Relaxed structures: amorphous Zn65W20Ge15 oxide

A learned potential made each cell by melting and quenching, and DFT then relaxed it at 0 K.

A cell of the glass, with its volume free (Ge6O62W8Zn26), relaxed in r2SCAN+rVV10:
102
Lattice="10.9715 0 0 0 10.9715 0 0 0 10.9715" pbc="T T T"
O 6.659 3.289 0.071
O 4.097 2.226 0.241
O 9.213 4.223 0.163
O 6.067 9.061 0.625
Ge 7.107 7.643 0.794
Zn 4.128 9.302 0.849
Zn 0.429 0.199 0.891
O 0.134 6.224 0.898
O 6.127 6.175 1.137
Zn 6.978 10.862 1.137
O 1.944 1.453 1.243
O 8.297 1.614 1.214
Zn 4.105 6.44 1.288
O 2.882 7.925 1.279
O 0.127 9.269 1.452
O 2.8 4.968 1.626
Ge 3.853 1.246 1.797
O 5.661 1.097 2.062
Zn 6.715 2.721 2.083
W 1.173 5.433 2.17
O 8.055 7.567 2.238
O 3.456 10.522 2.234
Zn 1.892 9.005 2.485
Zn 9.591 8.673 2.569
O 10.667 1.053 2.661
O 8.301 10.365 2.721
O 0.464 3.93 2.796
Zn 6.878 5.985 3.014
Zn 1.388 2.212 3.105
O 3.411 2.252 3.183
O 6.229 4.043 3.408
O 4.988 6.921 3.369
O 1.421 6.611 3.467
W 9.191 0.703 3.596
O 8.24 2.195 3.895
Zn 4.561 3.354 4.145
O 1.498 9.517 4.22
O 8.187 5.665 4.374
O 9.814 8.113 4.434
Zn 2.84 10.821 4.403
Zn 7.671 3.842 4.81
O 3.583 4.907 4.825
O 1.547 1.321 4.864
Zn 0.782 7.835 4.853
W 4.342 6.487 4.974
O 4.727 10.862 4.959
O 9.763 0.021 5.118
Ge 9.215 6.711 5.321
O 3.171 7.758 5.559
O 10.731 5.879 5.708
O 4.753 2.53 6.016
O 5.727 6.399 6.069
W 5.437 0.853 6.275
O 7.214 0.868 6.283
Ge 0.822 1.799 6.377
O 10.213 2.592 6.369
Zn 10.706 10.012 6.546
O 7.553 3.796 6.703
O 0.741 8.36 6.789
O 1.712 3.202 6.939
Zn 0.197 4.425 6.944
O 8.648 7.101 6.961
Zn 8.523 2.114 7.163
Ge 2.498 7.894 7.255
O 0.862 0.401 7.466
Zn 5.828 4.169 7.549
O 1.834 6.214 7.521
O 2.755 9.662 7.536
O 4.864 0.068 7.746
Zn 10.775 6.9 7.735
Zn 3.389 2.962 7.805
Zn 8.361 5.272 7.781
O 3.982 4.819 7.865
O 9.272 9.9 7.877
Zn 5.853 7.156 8.007
O 3.951 7.457 8.241
O 10.137 5.166 8.519
O 5.252 2.59 8.606
O 6.677 5.553 8.687
O 6.832 8.739 8.658
W 2.308 10.738 8.939
O 2.603 1.541 9.047
O 8.445 2.186 9.108
W 2.916 5.721 9.175
W 8.662 8.887 9.199
Zn 5.574 10.043 9.315
O 10.251 7.878 9.445
O 2.003 4.279 9.788
O 1.923 7.073 9.882
O 3.682 10.138 10.031
O 1.004 10.201 10.012
Ge 5.585 2.104 10.239
O 6.304 0.529 10.319
Zn 9.818 5.911 10.334
O 4.314 5.78 10.361
O 8.107 7.195 10.392
Zn 6.201 5.082 10.454
O 8.619 9.95 10.581
Zn 2.108 2.643 10.73
O 10.692 1.815 10.758
W 9.043 2.495 10.763
Zn 0.778 8.162 10.935

A cell of the glass, with its volume free (Ge6O62W8Zn26), relaxed in r2SCAN+rVV10:
102
Lattice="10.9836 0 0 0 10.9836 0 0 0 10.9836" pbc="T T T"
O 9.912 4.765 0.18
O 2.754 0.075 0.364
O 10.408 9.918 0.39
Zn 6.565 0.324 0.471
O 4.328 8.147 0.548
Zn 2.557 1.988 0.952
O 9.239 7.588 0.99
O 8.153 2.87 1.249
O 1.923 3.864 1.188
Zn 5.081 6.449 1.251
Zn 6.18 3.273 1.529
O 7.751 9.857 1.462
O 4.865 4.61 1.649
Zn 3.531 9.689 1.575
O 0.799 1.192 1.742
Zn 0.163 4.481 1.724
O 1.924 8.463 1.668
W 9.45 9.191 1.689
O 7.557 5.572 1.779
O 5.271 10.705 1.854
O 3.683 1.966 2.631
Zn 3.263 4.237 2.563
O 9.509 0.242 2.669
O 0.28 6.143 2.726
Zn 6.278 9.165 2.691
O 5.717 7.335 2.916
O 6.319 1.892 2.987
W 1.493 7.382 3.028
O 10.459 3.227 3.054
O 10.644 8.871 3.113
W 10.801 1.497 3.22
O 3.018 6.375 3.195
W 7.526 6.319 3.386
W 4.803 0.835 3.457
Zn 7.856 0.854 3.575
O 8.061 8.085 3.551
O 3.614 10.278 3.564
O 2.312 3.78 4.196
O 8.936 5.596 4.194
O 6.558 10.497 4.16
O 1.055 1.185 4.458
O 6.308 5.414 4.507
Zn 4.56 6.561 4.452
O 1.507 8.102 4.694
O 9.304 1.445 4.802
Zn 10.731 9.229 5.037
Zn 2.554 9.887 5.03
O 4.69 1.207 5.22
Zn 7.386 9.276 5.384
O 5.717 7.662 5.756
W 2.126 4.308 5.861
Zn 9.574 4.961 5.869
O 0.487 5.014 5.976
O 3.417 5.535 6.036
O 9.164 8.851 6.102
O 1.008 10.213 6.21
Zn 6.643 5.986 6.325
Zn 1.064 1.129 6.44
Ge 9.048 1.976 6.462
O 8.335 3.6 6.48
O 3.421 9.123 6.612
Zn 5.747 0.87 6.797
O 2.191 2.8 6.899
O 8.474 6.402 6.891
Ge 5.034 8.701 7.013
O 6.24 9.957 6.995
O 7.798 0.986 7.166
O 10.561 2.009 7.313
O 0.224 7.706 7.48
Zn 1.698 8.92 7.539
W 9.442 7.767 7.679
Zn 7.009 3.541 7.939
O 5.931 5.183 7.89
O 5.513 2.374 8.047
O 5.13 7.844 8.547
O 8.722 9.004 8.714
Zn 7.732 10.714 8.655
O 4.079 0.375 8.815
Zn 0.936 2.582 8.77
O 0.966 4.502 8.982
O 1.192 0.6 9.101
Ge 5.324 6.17 9.165
O 9.634 6.545 9.262
O 2.365 9.045 9.336
Ge 4.65 1.942 9.513
O 8.129 3.883 9.467
Ge 2.655 10.743 9.627
Ge 10.968 5.592 9.941
O 3.786 5.879 9.884
O 6.393 10.281 9.894
O 3.115 2.675 9.993
O 8.393 1.136 10.087
Zn 2.538 4.538 10.42
Zn 5.758 8.663 10.366
O 10.713 2.392 10.518
O 6.464 6.609 10.466
W 8.91 2.756 10.628
Zn 2.673 7.585 10.603
Zn 0.252 0.53 10.878
O 5.7 2.042 10.924
O 1.21 6.396 10.861
Zn 8.333 6.131 10.951

A cell of the glass, with its volume free (Ge6O62W8Zn26), relaxed in r2SCAN+rVV10:
102
Lattice="11.1354 0 0 0 11.1354 0 0 0 11.1354" pbc="T T T"
Zn 9.799 4.78 0.158
Zn 9.723 10.588 0.209
O 7.861 9.912 0.406
Zn 3.792 3.018 0.749
Ge 8.057 2.233 0.767
O 3.545 6.568 0.846
Ge 0.927 1.557 0.858
O 2.768 9.922 0.936
O 10.968 2.862 1.334
O 11.062 5.588 1.342
O 9.043 0.89 1.447
O 4.487 1.382 1.484
W 2.733 8.186 1.466
O 10.795 9.56 1.57
O 2.886 4.125 2.173
Zn 0.991 4.22 2.235
Zn 3.247 0.005 2.273
O 8.224 3.173 2.295
O 1.611 1.065 2.379
O 1.337 7.793 2.505
Zn 8.128 10.872 2.736
O 3.902 8.498 2.83
O 8.277 6.001 2.908
O 7.553 9.018 2.929
Zn 10.041 2.602 3.067
Zn 10.292 6.037 3.09
Zn 5.366 1.502 3.239
W 10.989 9.286 3.32
O 5.355 3.495 3.401
Zn 7.234 4.189 3.545
Ge 3.739 4.054 3.678
O 5.827 6.851 3.666
W 7.484 7.432 3.707
O 10.869 4.366 3.814
O 7.116 0.985 3.918
O 10.151 7.761 3.903
O 9.756 10.506 3.911
O 3.88 0.446 4.027
O 1.278 9.926 4.158
Zn 1.996 1.274 4.372
Zn 4.072 7.387 4.369
O 0.077 1.863 4.63
O 3.561 5.523 4.707
O 2.819 3.168 4.918
O 7.325 4.379 5.41
Zn 10.208 0.54 5.484
O 7.799 7.538 5.477
Zn 4.237 10.325 5.451
Ge 7.023 0.546 5.644
Zn 0.016 3.622 5.584
O 6.189 10.123 5.613
O 4.043 8.403 6.024
O 2.772 0.277 6.347
Ge 2.994 4.621 6.251
O 8.582 0.307 6.396
Zn 7.808 5.793 6.502
O 6.048 1.567 6.65
Zn 6.129 3.483 6.556
O 1.291 4.537 6.721
Zn 7.203 9.017 6.789
O 9.787 3.281 6.963
O 5.832 6.292 6.984
O 0.093 0.136 7.242
O 4.287 3.853 7.171
O 3.057 6.273 7.186
W 4.626 7.411 7.55
O 8.895 8.857 7.572
W 1.77 0.491 7.793
Zn 1.25 6.032 7.979
O 8.863 6.17 7.974
O 5.661 8.798 8.112
O 0.121 7.475 8.226
Zn 9.398 10.715 8.212
O 1.927 2.224 8.323
O 7.381 3.29 8.327
W 9.192 3.127 8.637
Zn 6.473 1.474 8.773
Zn 3.96 2.938 8.838
W 9.567 7.61 8.842
O 7.352 10.79 8.904
O 9.486 1.435 9.006
O 2.209 10.396 8.965
O 4.611 1.252 9.233
O 10.59 4.169 9.378
O 4.267 6.988 9.357
Zn 1.206 3.505 9.695
O 7.579 7.892 9.703
O 10.128 9.445 9.703
O 1.818 5.447 9.855
W 6.895 9.497 10.112
Zn 0.946 9.731 10.343
O 4.251 4.224 10.385
Ge 3.491 5.803 10.386
O 9.783 6.735 10.47
O 8.635 3.431 10.721
O 5.245 9.702 10.763
O 0.298 0.394 10.865
O 1.719 8.075 10.888
Zn 4.988 0.546 10.97
O 6.755 1.559 10.983
O 2.097 2.498 11.048
Zn 0.501 6.701 11.05

A cell of the glass, with its volume free (Ge6O62W8Zn26), relaxed in r2SCAN+rVV10:
102
Lattice="11.0734 0 0 0 11.0734 0 0 0 11.0734" pbc="T T T"
Zn 4.42 5.069 0.131
Zn 3.54 10.662 0.226
O 6.307 4.885 0.413
O 8.3 0.749 0.492
O 5.665 8.545 0.494
Ge 6.505 10.185 0.534
Zn 1.985 7.474 0.64
O 3.737 3.338 0.781
W 9.477 2.02 0.996
O 3.601 6.505 1.19
Zn 7.641 5.827 1.313
Ge 10.272 7.55 1.316
O 3.18 9.127 1.299
O 9.554 9.151 1.372
O 2.555 0.779 1.52
O 1.073 3.359 1.738
Ge 4.579 7.851 1.777
W 2.603 2.575 1.891
O 8.629 3.345 1.874
O 10.632 1.089 1.995
O 9.326 6.356 2.204
O 0.734 7.665 2.189
O 6.863 10.38 2.237
O 6.024 6.757 2.404
Zn 8.58 9.646 2.91
Zn 2.987 10.23 2.972
O 5.912 3.136 3.333
O 4.393 8.615 3.44
O 3.225 2.711 3.616
Zn 7.761 3.657 3.593
O 4.505 0.342 3.791
Zn 0.004 0.468 3.84
Zn 5.882 9.844 3.82
Ge 6.691 6.804 4.021
Zn 0.772 8.274 3.985
Zn 9.76 6.034 4.11
O 7.551 8.349 4.088
O 1.446 10.174 4.147
O 7.818 5.481 4.199
O 9.415 10.619 4.276
W 5.174 1.947 4.446
O 0.598 2.141 4.734
O 8.928 2.729 4.857
O 10.976 4.827 5.004
O 1.956 7.134 5.028
Zn 8.459 0.868 5.1
O 10.301 7.664 5.089
O 6.646 1.346 5.227
Zn 3.725 7.641 5.153
O 5.474 6.826 5.304
Zn 2.337 2.465 5.476
Ge 10.482 3.209 5.516
O 6.355 10.003 5.719
Zn 1.663 5.414 5.752
Zn 8.605 8.342 5.752
O 4.377 2.589 5.911
Zn 1.684 10.281 6.059
O 3.637 9.385 6.327
O 10.809 0.383 6.482
O 7.625 6.829 6.675
Zn 0.278 7.522 6.737
O 2.52 0.846 6.821
O 2.298 3.895 6.799
O 5.846 4.605 7.062
W 5.228 9.809 7.066
O 8.811 9.504 7.224
O 10.388 3.259 7.27
W 6.025 6.352 7.29
O 4.1 6.795 7.317
O 0.725 9.313 7.427
O 1.448 6.236 7.649
Zn 4.113 3.886 7.666
W 10.065 10.597 7.841
O 5.924 8.5 8.036
O 5.094 0.183 8.08
Zn 0.883 3.991 8.23
O 9.99 7.105 8.171
O 9.056 0.816 8.506
W 2.738 1.205 8.579
Ge 2.893 6.492 8.61
Zn 9.026 2.78 8.672
O 1.331 2.132 9.016
O 4.082 2.332 8.967
O 7.09 2.704 9.016
O 8.752 4.791 9.143
O 6.287 6.276 9.108
O 3.554 5.047 9.35
Zn 1.302 9.087 9.291
Zn 5.95 1.384 9.524
W 9.92 6.098 9.605
O 10.771 10.145 9.588
O 2.634 10.758 9.569
O 0.269 5.013 9.74
Zn 6.911 4.372 9.819
O 2.613 7.806 9.751
Zn 6.968 7.798 10.078
O 7.561 9.649 10.297
O 10.085 2.605 10.526
O 8.619 6.856 10.821
O 0.027 7.307 10.834
Zn 9.349 10.208 10.839
O 5.335 0.282 11.003

A cell of the glass, with its volume free (Ge6O62W8Zn26), relaxed in r2SCAN+rVV10:
102
Lattice="10.9489 0 0 0 10.9489 0 0 0 10.9489" pbc="T T T"
Ge 10.798 8.428 0.041
O 2.3 0.422 0.068
O 5.001 10.037 0.248
O 4.596 4.879 0.26
O 2.214 3.297 0.722
O 8.304 6.127 0.811
O 10.571 4.609 0.924
Zn 2.385 9.759 1.154
Zn 8.967 0.906 1.285
W 0.585 2.993 1.295
Zn 3.204 6.349 1.258
O 0.221 1.135 1.596
O 10.519 7.795 1.623
W 8.743 4.732 1.804
O 9.09 2.773 2.038
Zn 5.113 4.23 1.97
W 5.399 10.347 1.959
O 3.178 8.203 2.112
O 6.744 0.576 2.155
O 7.031 4.302 2.362
O 3.9 0.056 2.698
O 4.106 5.684 2.849
O 5.871 8.844 2.777
Zn 9.792 9.037 2.775
O 1.113 9.71 2.855
Zn 7.335 2.396 2.989
O 9.226 10.844 3.042
O 0.95 3.232 3.09
O 5.234 2.666 3.206
O 9.43 5.402 3.283
Zn 0.135 0.413 3.388
Ge 2.138 8.449 3.543
Zn 5.185 7.192 3.619
O 1.484 6.933 4.067
Zn 10.56 6.565 4.313
Zn 2.98 5.55 4.436
O 6.955 6.803 4.412
Zn 3.059 0.151 4.532
O 9.434 8.24 4.508
Zn 8.117 0.165 4.626
O 1.347 1.049 4.665
O 3.092 9.18 4.847
O 7.233 1.907 4.9
O 3.214 2.654 4.915
W 4.967 2.337 4.973
O 10.199 3.104 5.089
W 1.021 2.896 5.181
Ge 7.837 8.079 5.225
O 4.494 6.367 5.407
O 7.112 9.664 5.41
O 1.673 4.634 5.459
O 4.831 0.591 5.606
Zn 6.212 5.429 5.649
O 9.627 0.513 5.998
O 5.469 3.656 6.015
Zn 8.538 2.834 6.054
O 10.455 6.098 6.216
O 7.814 4.684 6.543
O 0.878 9.567 6.605
Zn 2.77 8.904 6.762
Zn 5.78 10.164 6.802
O 1.06 2.472 6.889
O 7.986 7.442 6.894
Ge 8.947 5.975 7.014
Zn 1.195 5.718 7.141
Zn 4.183 6.77 7.245
W 10.528 10.57 7.257
O 4.653 8.725 7.496
O 2.262 7.253 7.666
O 9.069 2.826 8.053
O 9.287 9.628 8.178
O 0.279 0.638 8.524
O 4.132 5.251 8.481
O 6.745 10.627 8.548
Zn 0.145 2.862 8.599
O 6.377 2.987 8.622
O 3.998 0.118 8.688
O 0.896 4.65 8.708
O 9.118 5.434 8.68
W 7.862 3.91 8.973
O 2.79 2.59 9.077
O 6.792 5.65 9.298
Zn 5.451 9.061 9.387
Zn 6.463 1.314 9.633
Zn 2.525 7.527 9.574
Ge 8.222 10.084 9.626
Zn 2.652 4.444 9.691
Ge 5.115 5.795 9.826
O 10.233 7.298 9.808
W 3.53 1.247 9.945
Zn 8.259 6.947 9.994
O 4.537 7.453 10.118
O 7.382 8.638 10.136
Zn 0.148 5.609 10.212
O 8.079 0.678 10.519
O 10.907 2.409 10.491
Zn 0.32 0.47 10.551
O 1.495 8.905 10.557
O 8.19 3.665 10.666
O 4.995 1.813 10.822
O 2.034 6.048 10.761
O 9.892 9.968 10.756

A cell of the glass, with its volume free (Ge6O62W8Zn26), relaxed in r2SCAN+rVV10:
102
Lattice="10.8281 0 0 0 10.8281 0 0 0 10.8281" pbc="T T T"
Zn 3.325 0.444 0.006
O 9.182 7.921 0.027
O 4.837 1.699 0.095
O 6.547 7.575 0.104
O 2.492 4.909 0.313
O 1.324 7.948 0.324
W 10.594 9.272 0.44
O 0.484 0.067 0.606
O 7.462 4.991 0.621
Zn 4.394 5.504 0.686
O 10.158 5.375 0.783
O 6.359 9.986 0.825
O 8.861 10.168 0.766
O 2.045 1.829 0.931
W 9.07 3.976 0.882
O 3.76 7.362 0.926
O 10.355 2.5 1.075
Zn 3.024 3.305 1.438
Zn 4.987 8.818 1.426
O 3.282 10 1.575
Zn 5.719 2.264 1.666
O 4.78 4.006 1.937
O 10.827 8.653 2.139
Zn 7.625 10.767 2.145
Zn 9.915 6.837 2.182
Zn 1.944 7.664 2.288
O 8.599 3.757 2.577
Zn 0.474 2.026 2.73
O 8.134 7.291 2.745
O 6.871 1.494 2.963
O 0.753 6.225 2.986
O 1.979 3.402 3.198
Ge 2.756 10.466 3.175
O 5.292 8.123 3.267
O 1.274 0.463 3.622
O 3.317 5.934 3.621
Zn 4.978 4.817 3.701
Ge 1.785 5.074 3.776
O 7.236 9.698 3.81
O 3.979 0.678 3.908
W 7.006 7.842 3.984
O 2.519 8.832 3.953
Zn 8.213 2.498 4.062
O 6.279 6.068 4.326
Zn 5.825 0.136 4.438
O 10.118 2.168 4.424
O 9.827 8.515 4.549
Zn 4.015 7.536 4.649
Zn 2.927 2.204 4.7
O 4.48 3.416 5.062
Zn 0.169 0.736 5.429
O 1.339 4.791 5.435
O 7.358 3.441 5.494
O 9.366 5.738 5.493
Zn 1.557 9.116 5.654
Zn 0.074 3.401 5.791
Zn 7.437 5.364 5.83
O 7.589 7.703 5.77
O 5.278 9.397 5.834
O 6.033 1.321 5.895
W 9.919 7.405 5.877
O 1.619 2.045 6.121
O 0.88 7.324 6.189
W 5.702 3.002 6.416
O 3.769 7.098 6.48
Zn 2.27 5.966 6.639
O 0.248 10.164 6.679
O 5.898 4.86 6.967
O 2.829 9.776 7.003
O 8.835 0.863 7.219
O 9.762 3.479 7.374
O 9.393 8.043 7.521
W 4.563 9.371 7.47
O 4.449 2.58 7.748
Zn 2.521 2.277 7.789
Zn 7.324 8.005 7.782
O 2.492 4.396 7.979
Zn 4.729 6.063 7.962
Zn 9.532 10.046 8.076
O 7.019 2.542 8.19
O 5.226 10.792 8.243
W 8.874 2.277 8.319
O 5.437 7.958 8.284
Zn 1.475 10.273 8.362
O 7.851 6.257 8.752
O 0.286 5.952 8.944
O 7.793 9.505 9.024
O 2.861 6.609 9.122
Zn 5.548 1.708 9.2
Zn 9.61 6.984 9.238
O 1.982 1.094 9.284
O 10.136 1.261 9.346
O 0.105 9.281 9.39
W 1.657 4.97 9.487
O 3.327 9.428 9.569
O 0.793 3.412 9.78
O 5.269 5.352 9.788
O 8.664 3.176 10.07
Ge 6.843 6.004 10.155
Ge 2.863 7.919 10.291
Ge 0.662 1.722 10.542
Ge 7.59 9.054 10.714
